Relaxed surfaces of CaFO (P-3m1)

Miller indices refer to the conventional cell with roughly a = 3.8 Å, c = 6.1 Å. A slab's termination, or an adsorbate's site, needn't be the most stable one. Unless it was free, the lattice is the bulk crystal's, which may come from another functional.

A (0001) slab (4 Ca, 4 F and 4 O atoms), relaxed in r2SCAN+rVV10 with the first 6 atoms held:
12
Lattice="3.7078 0 0 -1.8539 3.211 0 0 0 27.0845" pbc="T T F"
O 0 0 10.891
Ca 0 2.141 11.912
F 1.854 1.07 12.783
F 0 2.141 14.301
Ca 1.854 1.07 15.172
O 0 0 16.193
F 0 2.141 7.474
Ca 1.854 1.07 8.37
O 0 0 9.406
O 0 0 17.678
Ca 0 2.141 18.715
F 1.854 1.07 19.611

A (0001) slab (6 Ca, 6 F and 6 O atoms), relaxed in r2SCAN+rVV10 with the first 8 atoms held:
18
Lattice="3.7078 0 0 -1.8539 3.211 0 0 0 33.8759" pbc="T T F"
F 1.854 1.07 12.783
F 0 2.141 14.301
Ca 1.854 1.07 15.172
O 0 0 16.193
O 0 0 17.683
Ca 0 2.141 18.704
F 1.854 1.07 19.574
F 0 2.141 21.093
F 0 2.141 7.473
Ca 1.854 1.07 8.368
O 0 0 9.403
O 0 0 10.887
Ca 0 2.141 11.912
Ca 1.854 1.07 21.964
O 0 0 22.989
O 0 0 24.473
Ca 0 2.141 25.508
F 1.854 1.07 26.403
